Relaxed point defects in ZnCuGaSe3 (I-42d)

Each is one defect in a periodic cell, named by the atoms that it adds and removes. Nearby atoms may have rearranged, and its site needn't be the most stable one. Unless it was free, the lattice is the bulk crystal's, which may come from another functional.

One interstitial Se atom (Cu16Ga16Se49Zn16, charge -1, atomic moments summing to 0.7 μB), loosely relaxed in r2SCAN:
97
Lattice="0 11.2573 0 11.2573 5.6287 0 2.8143 -2.8143 -16.7455" pbc="T T T"
Zn 8.473 2.824 -16.717
Zn 13.992 8.487 -16.738
Zn 11.244 11.261 -16.726
Se 6.214 9.366 -15.938
Se 9.989 6.631 -15.459
Se 4.145 1.476 -15.287
Se 9.94 1.516 -15.281
Se 7.035 4.203 -15.314
Se 12.85 4.161 -15.313
Se 4.062 6.8 -15.267
Se 12.538 9.786 -15.294
Se 8.539 9.487 -14.695
Ga 10.881 8.465 -14.023
Cu 2.775 0.065 -13.882
Ga 5.618 2.831 -13.923
Ga 11.358 2.875 -13.902
Cu 2.656 5.479 -13.865
Cu 8.445 5.59 -13.94
Ga 5.455 8.342 -13.944
Cu 8.804 11.517 -13.59
Se 7.085 7.073 -12.591
Se 12.59 7.116 -12.608
Se 7.08 1.452 -12.535
Se 4.187 4.204 -12.519
Se 9.854 4.224 -12.532
Se 4.18 9.886 -12.544
Se 12.761 12.703 -12.493
Se 10 9.979 -12.156
Ga 5.653 0.009 -11.195
Cu 2.751 2.794 -11.182
Ga 5.673 5.645 -11.216
Ga 11.289 5.672 -11.2
Cu 8.493 2.826 -11.141
Cu 8.439 8.449 -11.114
Cu 2.862 8.486 -11.119
Ga 11.415 11.396 -10.958
Se 4.216 1.41 -9.823
Se 7.064 4.238 -9.799
Se 12.685 4.262 -9.786
Se 4.262 7.045 -9.796
Se 9.86 7.032 -9.775
Se 7.044 9.883 -9.78
Se 12.796 9.878 -9.682
Se 9.884 12.765 -9.683
Zn 2.839 0.021 -8.375
Zn 5.637 2.813 -8.403
Zn 8.453 5.638 -8.368
Zn 5.631 8.475 -8.37
Zn 11.281 8.463 -8.375
Zn 8.466 11.285 -8.371
Zn 2.928 5.658 -8.301
Zn 11.298 14.162 -8.293
Se 7.033 7.039 -6.962
Se 9.854 9.864 -6.956
Se 7.037 12.655 -6.95
Se 1.432 1.407 -6.941
Se 4.283 4.209 -6.91
Se 9.839 4.267 -6.896
Se 1.459 7.055 -6.94
Se 4.222 9.873 -6.932
Ga 2.836 2.813 -5.557
Cu 5.673 5.632 -5.571
Cu 11.301 5.637 -5.569
Ga 8.435 8.445 -5.593
Cu 5.639 11.263 -5.571
Cu 11.291 11.264 -5.625
Ga 8.445 14.053 -5.561
Ga 2.836 8.453 -5.536
Se 9.824 6.993 -4.252
Se 4.225 1.361 -4.182
Se 7.039 4.222 -4.198
Se 1.429 4.272 -4.225
Se 4.23 6.972 -4.207
Se 1.423 9.881 -4.173
Se 7.041 9.867 -4.206
Se 9.884 12.614 -4.227
Cu 8.495 5.561 -2.859
Ga 11.212 8.46 -2.927
Cu 8.469 11.246 -2.852
Ga 5.628 2.792 -2.811
Cu 2.824 5.62 -2.796
Ga 5.652 8.388 -2.84
Cu 2.833 11.246 -2.783
Ga 11.263 14.054 -2.825
Se 1.314 1.431 -1.56
Se 7.058 6.924 -1.509
Se 4.28 9.807 -1.465
Se 9.867 9.842 -1.478
Se 7.084 12.657 -1.493
Se 4.247 4.238 -1.42
Se 1.394 7.005 -1.438
Se 9.869 15.463 -1.444
Zn 2.628 2.989 -0.099
Zn 8.626 8.214 -0.12
Zn 5.905 11.056 -0.054
Zn 2.812 8.443 -0.005
Zn 0.108 11.169 -0.023

One interstitial Zn atom (Cu16Ga16Se48Zn17, charge +2), relaxed in r2SCAN:
97
Lattice="0 11.2573 0 11.2573 5.6287 0 2.8143 -2.8143 -16.7455" pbc="T T T"
Zn 5.651 -0.025 -16.722
Zn 5.606 5.648 -16.722
Se 9.884 1.507 -15.373
Se 12.71 4.263 -15.353
Se 12.639 9.744 -15.365
Se 4.224 1.407 -15.312
Se 7.037 4.224 -15.309
Se 4.185 7.041 -15.285
Se 9.806 7.001 -15.346
Se 7.083 9.844 -15.286
Cu 2.833 0 -13.954
Cu 8.435 5.626 -13.953
Zn 11.256 11.251 -13.971
Ga 5.633 2.813 -13.931
Ga 11.25 3.022 -13.929
Cu 2.721 5.623 -13.945
Ga 11.27 8.232 -13.921
Ga 5.634 8.443 -13.92
Cu 8.554 11.261 -13.944
Se 7.091 1.4 -12.579
Se 4.175 4.225 -12.578
Se 7.057 7.015 -12.572
Se 4.205 9.865 -12.57
Se 9.774 4.263 -12.517
Se 12.747 6.989 -12.515
Se 9.873 9.786 -12.487
Se 12.644 12.721 -12.496
Ga 5.642 0.013 -11.186
Cu 2.845 2.82 -11.168
Cu 8.419 2.805 -11.167
Ga 5.619 5.614 -11.185
Ga 11.259 5.625 -11.142
Cu 8.329 8.349 -11.082
Cu 2.928 8.525 -11.085
Ga 11.263 11.252 -10.958
Se 4.225 1.404 -9.806
Se 7.037 4.223 -9.808
Se 12.668 4.206 -9.791
Se 4.223 7.014 -9.792
Se 9.849 7.041 -9.792
Se 7.038 9.867 -9.796
Se 9.802 12.687 -9.752
Se 12.719 9.818 -9.748
Zn 2.828 -0.003 -8.371
Zn 5.629 2.817 -8.362
Zn 8.428 5.634 -8.369
Zn 5.629 8.443 -8.359
Zn 2.842 5.635 -8.321
Zn 11.253 8.426 -8.326
Zn 8.424 11.245 -8.325
Zn 11.255 14.083 -8.325
Se 1.42 1.383 -6.942
Se 4.232 4.222 -6.923
Se 9.834 4.242 -6.94
Se 1.41 7.023 -6.932
Se 7.037 7.028 -6.941
Se 4.219 9.854 -6.946
Se 9.846 9.854 -6.93
Se 7.028 12.658 -6.931
Ga 2.812 2.807 -5.557
Cu 5.634 5.636 -5.574
Cu 11.256 5.628 -5.583
Ga 2.819 8.444 -5.557
Ga 8.438 8.436 -5.551
Cu 5.622 11.248 -5.58
Cu 11.256 11.252 -5.574
Ga 8.439 14.072 -5.558
Se 4.21 1.352 -4.197
Se 1.406 4.255 -4.192
Se 7.039 4.264 -4.19
Se 4.224 6.998 -4.189
Se 9.851 6.99 -4.192
Se 1.417 9.898 -4.201
Se 7.034 9.889 -4.192
Se 9.845 12.622 -4.195
Ga 5.617 2.81 -2.872
Ga 11.266 14.071 -2.873
Cu 2.815 5.625 -2.813
Cu 8.444 5.625 -2.81
Ga 11.269 8.426 -2.842
Ga 5.613 8.461 -2.838
Cu 2.811 11.255 -2.797
Cu 8.443 11.255 -2.815
Se 4.202 4.192 -1.454
Se 7.031 7.032 -1.459
Se 1.429 7.063 -1.46
Se 9.852 9.851 -1.457
Se 7.002 12.639 -1.469
Se 9.886 15.498 -1.463
Se 1.418 1.404 -1.423
Se 4.206 9.851 -1.42
Zn 0.147 5.525 -0.155
Zn 5.481 5.736 -0.151
Zn 8.444 14.064 -0.185
Zn 8.434 8.448 -0.039
Zn 0.031 11.247 -0.02
Zn 5.602 11.265 -0.023

One interstitial Zn atom (Cu16Ga16Se48Zn17, charge +1, atomic moments summing to 0.7 μB), relaxed in r2SCAN:
97
Lattice="0 11.2573 0 11.2573 5.6287 0 2.8143 -2.8143 -16.7455" pbc="T T T"
Zn 5.649 -0.025 -16.732
Zn 5.606 5.648 -16.721
Se 9.89 1.491 -15.388
Se 12.736 4.326 -15.429
Se 9.799 6.97 -15.393
Se 12.623 9.756 -15.37
Se 4.234 1.413 -15.318
Se 7.037 4.22 -15.315
Se 4.175 7.036 -15.299
Se 7.075 9.845 -15.301
Cu 2.836 0.005 -13.962
Ga 11.3 3.062 -13.953
Cu 8.43 5.631 -13.96
Ga 5.637 2.814 -13.922
Cu 2.697 5.634 -13.937
Ga 11.235 8.22 -13.94
Ga 5.625 8.443 -13.928
Cu 8.559 11.253 -13.95
Zn 11.254 11.272 -13.937
Se 7.102 1.397 -12.58
Se 4.166 4.228 -12.582
Se 7.051 7.017 -12.575
Se 4.201 9.87 -12.569
Se 9.767 4.285 -12.516
Se 12.738 6.983 -12.525
Se 9.881 9.772 -12.509
Se 12.627 12.725 -12.492
Ga 5.649 0.01 -11.187
Cu 2.843 2.812 -11.175
Cu 8.431 2.807 -11.172
Ga 5.613 5.616 -11.184
Ga 11.25 5.628 -11.142
Cu 8.34 8.351 -11.095
Cu 2.921 8.52 -11.093
Ga 11.291 11.232 -10.9
Se 4.23 1.402 -9.805
Se 7.026 4.213 -9.807
Se 12.664 4.206 -9.791
Se 4.213 7.017 -9.784
Se 9.851 7.051 -9.775
Se 7.048 9.861 -9.793
Se 12.749 9.739 -9.673
Se 9.784 12.72 -9.711
Zn 2.827 -0.005 -8.383
Zn 5.628 2.811 -8.353
Zn 8.423 5.627 -8.384
Zn 5.629 8.444 -8.364
Zn 2.844 5.613 -8.317
Zn 11.256 8.404 -8.277
Zn 8.421 11.262 -8.324
Zn 11.248 14.096 -8.315
Se 1.431 1.354 -6.913
Se 4.244 4.221 -6.904
Se 9.827 4.257 -6.927
Se 1.411 7.021 -6.936
Se 7.04 7.027 -6.945
Se 4.217 9.853 -6.948
Se 9.836 9.859 -6.921
Se 7.02 12.654 -6.913
Ga 2.816 2.806 -5.557
Ga 8.437 2.82 -5.559
Cu 5.641 5.642 -5.567
Cu 11.25 5.622 -5.564
Ga 2.815 8.44 -5.563
Ga 8.437 8.435 -5.551
Cu 5.615 11.243 -5.574
Cu 11.257 11.254 -5.575
Se 4.213 1.357 -4.193
Se 1.411 4.257 -4.197
Se 7.04 4.263 -4.186
Se 4.219 7 -4.191
Se 9.85 6.998 -4.184
Se 1.417 9.888 -4.197
Se 7.029 9.882 -4.193
Se 9.848 12.63 -4.201
Ga 5.62 2.811 -2.864
Ga 11.269 14.067 -2.862
Cu 2.815 5.625 -2.812
Cu 8.45 5.622 -2.811
Ga 11.273 8.435 -2.84
Ga 5.609 8.456 -2.835
Cu 2.813 11.252 -2.803
Cu 8.439 11.259 -2.833
Se 4.203 4.198 -1.456
Se 7.02 7.018 -1.471
Se 1.429 7.055 -1.453
Se 9.861 9.878 -1.48
Se 7.004 12.633 -1.477
Se 9.889 15.497 -1.467
Se 1.424 1.407 -1.441
Se 4.202 9.85 -1.426
Zn 8.44 14.067 -0.181
Zn 0.126 5.546 -0.124
Zn 5.502 5.709 -0.124
Zn 8.44 8.452 -0.095
Zn 0.032 11.259 -0.029
Zn 5.602 11.263 -0.026

One interstitial Ga atom (Cu16Ga17Se48Zn16, charge +3), relaxed in r2SCAN:
97
Lattice="0 11.2573 0 11.2573 5.6287 0 2.8143 -2.8143 -16.7455" pbc="T T T"
Se 4.256 1.384 -15.265
Se 9.797 1.46 -15.271
Se 7.025 4.214 -15.342
Se 12.726 4.172 -15.27
Se 4.227 7.045 -15.342
Se 9.892 7.071 -15.344
Se 12.623 9.813 -15.34
Se 6.996 9.882 -15.266
Cu 2.836 -0.009 -13.925
Ga 5.657 2.817 -13.888
Ga 11.264 2.815 -13.889
Cu 8.349 5.545 -13.876
Cu 2.915 5.708 -13.873
Ga 5.597 8.441 -13.891
Cu 8.425 11.271 -13.927
Ga 11.255 8.438 -13.681
Se 9.841 4.257 -12.564
Se 7.073 7.051 -12.558
Se 12.684 12.626 -12.563
Se 7.084 1.415 -12.532
Se 4.185 4.204 -12.549
Se 12.748 7.002 -12.504
Se 4.179 9.846 -12.533
Se 9.768 9.882 -12.508
Ga 5.63 0.001 -11.164
Cu 8.456 2.853 -11.18
Ga 5.629 5.631 -11.167
Cu 2.806 8.41 -11.181
Cu 2.823 2.821 -11.129
Ga 11.264 5.62 -11.121
Cu 8.435 8.43 -11.136
Ga 11.249 11.263 -11.127
Se 4.216 1.395 -9.79
Se 7.056 4.238 -9.808
Se 12.676 4.182 -9.801
Se 4.216 7.036 -9.806
Se 9.834 7.025 -9.783
Se 7.045 9.856 -9.798
Se 12.675 9.857 -9.789
Se 9.838 12.695 -9.806
Zn 2.825 -0.035 -8.385
Zn 5.64 2.821 -8.399
Zn 2.813 5.648 -8.37
Zn 11.249 8.446 -8.377
Zn 5.624 8.454 -8.379
Zn 8.444 11.275 -8.392
Zn 8.434 5.628 -8.343
Zn 11.263 14.056 -8.346
Se 1.4 1.374 -6.981
Se 4.237 4.24 -6.973
Se 9.851 9.879 -6.958
Se 7.03 12.65 -6.954
Se 9.84 4.207 -6.936
Se 1.404 7.013 -6.919
Se 7.041 7.057 -6.938
Se 4.231 9.857 -6.929
Ga 2.823 2.801 -5.663
Cu 5.633 5.644 -5.61
Cu 11.258 5.611 -5.612
Ga 2.82 8.438 -5.577
Ga 8.448 8.483 -5.586
Cu 5.662 11.24 -5.574
Cu 11.224 11.265 -5.567
Ga 8.438 14.039 -5.583
Se 4.192 1.35 -4.241
Se 1.443 4.257 -4.249
Se 7.053 4.283 -4.227
Se 4.232 6.996 -4.202
Se 9.829 6.969 -4.235
Se 1.401 9.88 -4.205
Se 7.073 9.915 -4.139
Se 9.816 12.599 -4.143
Ga 5.479 2.951 -3.024
Ga 11.397 8.303 -3.029
Ga 5.628 8.447 -2.862
Ga 11.257 14.064 -2.861
Cu 2.819 5.622 -2.83
Cu 8.444 5.627 -2.812
Cu 2.803 11.255 -2.822
Cu 8.447 11.258 -2.615
Se 1.428 7.044 -1.471
Se 7.007 7 -1.469
Se 4.207 9.844 -1.467
Se 9.882 15.513 -1.467
Se 1.416 1.395 -1.446
Se 4.208 4.235 -1.442
Se 9.974 9.734 -1.383
Se 6.92 12.786 -1.386
Ga 8.444 11.256 -0.137
Zn 2.805 2.82 -0.017
Zn 0.227 5.604 0.001
Zn 5.609 5.639 -0.017
Zn 8.483 8.194 -0.008
Zn 2.811 8.448 -0.013
Zn 0.018 11.251 -0.018
Zn 5.403 11.301 -0.002
Zn 8.411 14.319 -0.003

One interstitial Ga atom (Cu16Ga17Se48Zn16, charge +1), relaxed in r2SCAN:
97
Lattice="0 11.2573 0 11.2573 5.6287 0 2.8143 -2.8143 -16.7455" pbc="T T T"
Se 12.652 9.836 -15.462
Se 12.671 4.234 -15.354
Se 4.258 7.073 -15.373
Se 4.222 1.406 -15.333
Se 9.844 1.423 -15.344
Se 7.07 4.213 -15.343
Se 9.822 7.031 -15.347
Se 7.031 9.848 -15.346
Cu 2.842 5.72 -14.07
Cu 2.848 -0.037 -13.985
Ga 5.707 2.756 -13.998
Ga 11.226 2.872 -13.98
Cu 8.442 5.628 -13.967
Ga 11.186 8.439 -13.955
Cu 8.403 11.284 -14.008
Ga 5.649 8.449 -13.935
Se 7.09 1.393 -12.559
Se 4.344 4.197 -12.562
Se 9.783 4.22 -12.566
Se 12.687 6.916 -12.574
Se 7.085 7.032 -12.575
Se 4.201 9.843 -12.57
Ga 12.952 9.843 -12.56
Se 9.69 9.875 -12.581
Se 12.675 12.763 -12.574
Cu 8.439 2.81 -11.167
Ga 11.24 5.558 -11.153
Cu 8.434 8.427 -11.163
Cu 2.839 8.459 -11.168
Ga 5.648 11.228 -11.197
Ga 11.182 11.27 -11.172
Ga 5.693 5.669 -11.137
Cu 2.827 2.692 -11.047
Se 4.264 1.35 -9.751
Se 7.064 4.219 -9.785
Se 12.677 4.191 -9.775
Se 4.213 7.029 -9.803
Se 9.848 7.016 -9.804
Se 7.042 9.834 -9.79
Se 9.818 12.666 -9.777
Se 12.65 9.853 -9.673
Zn 5.627 8.432 -8.351
Zn 2.813 -0.036 -8.341
Zn 5.656 2.817 -8.34
Zn 2.862 5.637 -8.311
Zn 8.454 5.63 -8.35
Zn 11.225 8.382 -8.301
Zn 8.436 11.23 -8.345
Zn 11.258 14.054 -8.336
Se 1.419 1.367 -6.926
Se 4.238 4.21 -6.92
Se 9.846 4.219 -6.935
Se 1.418 7.016 -6.925
Se 7.042 7.02 -6.938
Se 4.224 9.838 -6.926
Se 9.841 9.844 -6.925
Se 7.048 12.643 -6.929
Cu 5.638 5.626 -5.574
Cu 11.254 5.609 -5.572
Cu 5.628 11.248 -5.576
Cu 11.254 11.246 -5.575
Ga 2.812 2.801 -5.549
Ga 2.814 8.435 -5.54
Ga 8.433 8.434 -5.544
Ga 8.442 14.066 -5.546
Se 4.221 1.359 -4.195
Se 1.413 4.255 -4.196
Se 7.037 4.254 -4.19
Se 4.229 6.99 -4.194
Se 9.85 6.987 -4.201
Se 1.413 9.885 -4.189
Se 7.035 9.886 -4.19
Se 9.852 12.619 -4.191
Ga 5.62 2.808 -2.84
Cu 2.825 5.62 -2.813
Cu 8.444 5.628 -2.815
Ga 5.631 8.437 -2.837
Ga 11.259 8.431 -2.849
Cu 2.818 11.253 -2.806
Cu 8.441 11.256 -2.808
Ga 11.265 14.063 -2.84
Se 1.401 1.396 -1.456
Se 1.426 7.031 -1.457
Se 7.039 7.029 -1.457
Se 9.858 9.847 -1.462
Se 4.231 9.852 -1.453
Se 7.021 12.653 -1.456
Se 9.87 15.497 -1.469
Se 4.228 4.223 -1.447
Zn 0.042 5.599 -0.076
Zn 8.413 14.123 -0.091
Zn 2.802 2.813 -0.04
Zn 5.64 5.629 -0.045
Zn 11.245 5.641 -0.037
Zn 2.841 8.428 -0.034
Zn 8.44 8.45 -0.042
Zn 5.611 11.266 -0.033

One interstitial Ga atom (Cu16Ga17Se48Zn16, charge +2, atomic moments summing to 0.8 μB), relaxed in r2SCAN:
97
Lattice="0 11.2573 0 11.2573 5.6287 0 2.8143 -2.8143 -16.7455" pbc="T T T"
Se 9.794 6.984 -15.372
Se 4.237 7.058 -15.358
Se 12.655 9.814 -15.416
Se 4.228 1.392 -15.346
Se 9.836 1.413 -15.344
Se 7.06 4.209 -15.34
Se 12.669 4.224 -15.345
Se 7.047 9.83 -15.33
Cu 2.853 -0.035 -13.998
Ga 5.71 2.734 -14.013
Ga 11.222 2.851 -13.994
Cu 2.844 5.696 -14.02
Ga 11.168 8.365 -14.027
Cu 8.44 11.251 -13.987
Cu 8.433 5.607 -13.95
Ga 5.644 8.443 -13.934
Se 7.1 1.383 -12.564
Se 4.345 4.203 -12.564
Se 9.805 4.214 -12.564
Se 12.681 6.941 -12.612
Se 7.096 7.04 -12.571
Se 4.195 9.844 -12.573
Se 9.789 9.867 -12.573
Ga 12.932 9.85 -12.558
Se 12.674 12.731 -12.529
Cu 8.424 2.828 -11.179
Cu 8.458 8.45 -11.173
Cu 2.848 8.458 -11.158
Ga 5.641 11.236 -11.204
Cu 2.838 2.718 -11.117
Ga 11.234 5.575 -11.144
Ga 5.698 5.692 -11.122
Ga 11.148 11.342 -11.096
Se 4.239 1.365 -9.772
Se 7.054 4.225 -9.786
Se 12.683 4.204 -9.792
Se 4.22 7.041 -9.788
Se 9.841 7.02 -9.804
Se 7.05 9.851 -9.806
Se 12.651 9.884 -9.724
Se 9.786 12.717 -9.74
Zn 2.813 -0.032 -8.335
Zn 5.64 2.821 -8.342
Zn 2.868 5.649 -8.302
Zn 8.447 5.626 -8.34
Zn 11.225 8.382 -8.315
Zn 5.642 8.453 -8.346
Zn 8.426 11.232 -8.331
Zn 11.272 14.091 -8.32
Se 1.42 1.38 -6.933
Se 4.229 4.212 -6.92
Se 9.844 4.229 -6.923
Se 1.414 7.021 -6.93
Se 7.043 7.027 -6.938
Se 4.224 9.844 -6.929
Se 9.849 9.845 -6.933
Se 7.033 12.647 -6.932
Cu 5.637 5.627 -5.576
Cu 11.259 5.621 -5.572
Cu 5.624 11.249 -5.571
Cu 11.255 11.248 -5.574
Ga 2.811 2.803 -5.536
Ga 2.818 8.437 -5.54
Ga 8.439 8.435 -5.54
Ga 8.437 14.062 -5.547
Se 4.221 1.355 -4.19
Se 1.409 4.257 -4.192
Se 7.037 4.254 -4.192
Se 4.228 6.988 -4.195
Se 9.854 6.989 -4.194
Se 1.41 9.885 -4.194
Se 7.035 9.886 -4.191
Se 9.848 12.614 -4.196
Ga 11.262 14.058 -2.85
Ga 5.626 2.806 -2.842
Cu 2.824 5.62 -2.812
Cu 8.446 5.621 -2.816
Ga 5.631 8.435 -2.841
Ga 11.265 8.431 -2.842
Cu 2.811 11.251 -2.808
Cu 8.439 11.253 -2.811
Se 1.419 7.029 -1.458
Se 7.036 7.018 -1.461
Se 4.222 9.847 -1.455
Se 9.857 9.85 -1.461
Se 9.868 15.486 -1.463
Se 1.405 1.391 -1.446
Se 4.228 4.218 -1.45
Se 7.028 12.647 -1.449
Zn 0.052 5.589 -0.082
Zn 5.627 5.631 -0.052
Zn 8.451 8.43 -0.065
Zn 8.408 14.124 -0.086
Zn 2.829 2.795 -0.039
Zn 11.243 5.637 -0.04
Zn 2.832 8.424 -0.037
Zn 5.609 11.259 -0.045

Se in place of one Cu atom (Cu15Ga16Se49Zn16, charge +1), loosely relaxed in r2SCAN:
96
Lattice="0 11.2573 0 11.2573 5.6287 0 2.8143 -2.8143 -16.7455" pbc="T T T"
Se 9.8 1.393 -15.367
Se 9.828 7.025 -15.35
Se 12.648 9.83 -15.351
Se 4.201 1.394 -15.335
Se 7.016 4.214 -15.348
Se 12.64 4.179 -15.323
Se 4.166 7.009 -15.33
Se 7.032 9.837 -15.336
Cu 2.745 0.015 -14.006
Ga 11.227 2.737 -13.957
Ga 5.621 2.805 -13.961
Cu 2.733 5.622 -13.962
Cu 8.427 5.617 -14.004
Ga 5.661 8.353 -14.023
Ga 11.228 8.44 -13.976
Cu 8.439 11.248 -13.98
Se 4.33 10.021 -12.679
Se 7.124 1.453 -12.592
Se 4.159 4.207 -12.601
Se 9.796 4.213 -12.613
Se 7.077 7.018 -12.581
Se 12.683 7.053 -12.578
Se 9.766 9.807 -12.592
Se 12.618 12.623 -12.584
Ga 5.704 5.505 -11.281
Ga 11.161 5.685 -11.282
Ga 11.216 11.228 -11.26
Cu 2.815 2.814 -11.179
Cu 8.495 2.82 -11.173
Cu 8.42 8.428 -11.175
Ga 5.733 0.111 -11.144
Se 3.358 8.88 -10.666
Se 4.219 1.431 -9.797
Se 7.079 4.189 -9.8
Se 9.815 7.048 -9.801
Se 7.062 9.86 -9.802
Se 12.651 9.85 -9.84
Se 9.84 12.63 -9.815
Se 12.493 4.417 -9.661
Se 4.461 6.841 -9.628
Zn 8.445 5.629 -8.358
Zn 11.258 8.456 -8.373
Zn 2.857 0.074 -8.293
Zn 5.628 2.831 -8.344
Zn 2.741 5.559 -8.339
Zn 5.737 8.496 -8.263
Zn 8.449 11.266 -8.347
Zn 11.194 14.006 -8.337
Se 1.398 1.431 -6.909
Se 4.209 4.23 -6.922
Se 9.834 4.216 -6.93
Se 1.415 7.026 -6.944
Se 7.089 7.02 -6.884
Se 4.215 9.851 -6.924
Se 9.849 9.857 -6.936
Se 7.03 12.656 -6.936
Cu 5.626 5.626 -5.568
Cu 11.251 5.621 -5.575
Cu 5.629 11.256 -5.568
Cu 11.257 11.257 -5.579
Ga 2.808 2.823 -5.518
Ga 2.808 8.439 -5.532
Ga 8.478 8.45 -5.512
Ga 8.429 14.063 -5.535
Se 4.217 1.363 -4.185
Se 1.396 4.267 -4.178
Se 7.023 4.252 -4.185
Se 4.215 6.99 -4.188
Se 9.864 6.985 -4.171
Se 1.394 9.879 -4.186
Se 7.034 9.886 -4.184
Se 9.846 12.616 -4.192
Ga 5.618 2.807 -2.822
Cu 2.806 5.631 -2.801
Cu 8.434 5.621 -2.805
Ga 5.623 8.439 -2.827
Ga 11.262 8.437 -2.816
Cu 2.807 11.248 -2.809
Cu 8.444 11.251 -2.802
Ga 11.243 14.061 -2.823
Se 7.018 7.018 -1.451
Se 7.022 12.646 -1.451
Se 1.399 1.384 -1.442
Se 4.208 4.221 -1.445
Se 1.387 7.016 -1.441
Se 4.212 9.85 -1.446
Se 9.839 9.835 -1.442
Se 9.843 15.479 -1.446
Zn 2.799 2.803 -0.033
Zn 5.606 5.632 -0.033
Zn 11.237 5.632 -0.029
Zn 2.79 8.441 -0.033
Zn 8.429 8.418 -0.022
Zn 5.621 11.249 -0.034
Zn 11.232 11.242 -0.03
Zn 8.423 14.069 -0.033

Se in place of one Zn atom (Cu16Ga16Se49Zn15, charge +2), relaxed in r2SCAN:
96
Lattice="0 11.2573 0 11.2573 5.6287 0 2.8143 -2.8143 -16.7455" pbc="T T T"
Zn 5.659 0.043 -16.713
Zn 11.218 11.217 -16.71
Se 14.048 14.062 -16.728
Se 4.212 1.427 -15.317
Se 9.841 1.423 -15.319
Se 7.054 4.222 -15.3
Se 9.844 7.033 -15.309
Se 7.047 9.843 -15.319
Se 12.668 9.837 -15.313
Se 4.279 6.936 -15.155
Se 12.611 4.325 -15.143
Cu 8.449 11.258 -13.953
Cu 2.839 0.052 -13.892
Ga 5.642 2.812 -13.917
Cu 2.802 5.577 -13.902
Cu 8.45 5.63 -13.939
Ga 11.242 8.446 -13.917
Ga 11.203 2.758 -13.839
Ga 5.687 8.497 -13.844
Se 7.08 1.404 -12.564
Se 9.81 9.854 -12.559
Se 4.198 4.207 -12.541
Se 9.795 4.228 -12.539
Se 7.089 7.021 -12.54
Se 12.686 7.046 -12.543
Se 4.191 9.862 -12.526
Se 12.7 12.645 -12.531
Ga 5.642 0.02 -11.162
Cu 2.813 2.81 -11.162
Cu 8.438 2.804 -11.161
Ga 5.63 5.629 -11.16
Ga 11.252 5.622 -11.161
Cu 2.812 8.44 -11.162
Cu 8.447 8.446 -11.165
Ga 11.245 11.241 -11.159
Se 4.219 1.417 -9.797
Se 7.049 4.222 -9.803
Se 12.676 4.224 -9.803
Se 4.209 7.031 -9.802
Se 9.839 7.034 -9.803
Se 12.671 9.841 -9.8
Se 7.049 9.856 -9.804
Se 9.84 12.66 -9.796
Zn 2.815 0.009 -8.38
Zn 5.63 2.827 -8.368
Zn 2.812 5.625 -8.378
Zn 8.44 5.633 -8.375
Zn 5.628 8.447 -8.386
Zn 11.253 8.436 -8.372
Zn 8.438 11.261 -8.37
Zn 11.257 14.074 -8.378
Se 9.843 4.227 -6.952
Se 1.413 7.027 -6.955
Se 7.032 7.028 -6.953
Se 4.221 9.861 -6.959
Se 9.84 9.855 -6.951
Se 1.412 1.398 -6.947
Se 4.22 4.236 -6.942
Se 7.032 12.658 -6.944
Ga 2.816 2.815 -5.58
Cu 5.627 5.634 -5.587
Cu 11.257 5.624 -5.606
Ga 2.831 8.434 -5.589
Ga 8.429 8.445 -5.582
Cu 5.633 11.247 -5.593
Cu 11.259 11.251 -5.609
Ga 8.448 14.064 -5.581
Se 4.239 1.374 -4.21
Se 1.42 4.279 -4.205
Se 7.027 4.251 -4.209
Se 4.222 6.998 -4.191
Se 9.85 6.996 -4.218
Se 1.415 9.885 -4.225
Se 7.038 9.887 -4.193
Se 9.846 12.603 -4.204
Cu 8.402 5.649 -2.855
Ga 11.219 8.487 -2.897
Cu 2.857 11.243 -2.858
Ga 11.308 14.023 -2.904
Ga 5.63 2.814 -2.818
Cu 2.817 5.643 -2.804
Ga 5.628 8.444 -2.84
Cu 8.443 11.245 -2.804
Se 1.517 1.466 -1.582
Se 9.744 15.418 -1.58
Se 4.224 4.238 -1.439
Se 1.401 7.039 -1.43
Se 7.027 7.028 -1.435
Se 9.86 9.849 -1.431
Se 4.229 9.86 -1.434
Se 7.032 12.647 -1.439
Zn 5.617 5.64 -0.003
Zn 2.856 8.414 -0.026
Zn 8.415 8.462 -0.03
Zn 5.64 11.248 0.001
Zn 11.251 11.264 -0.008
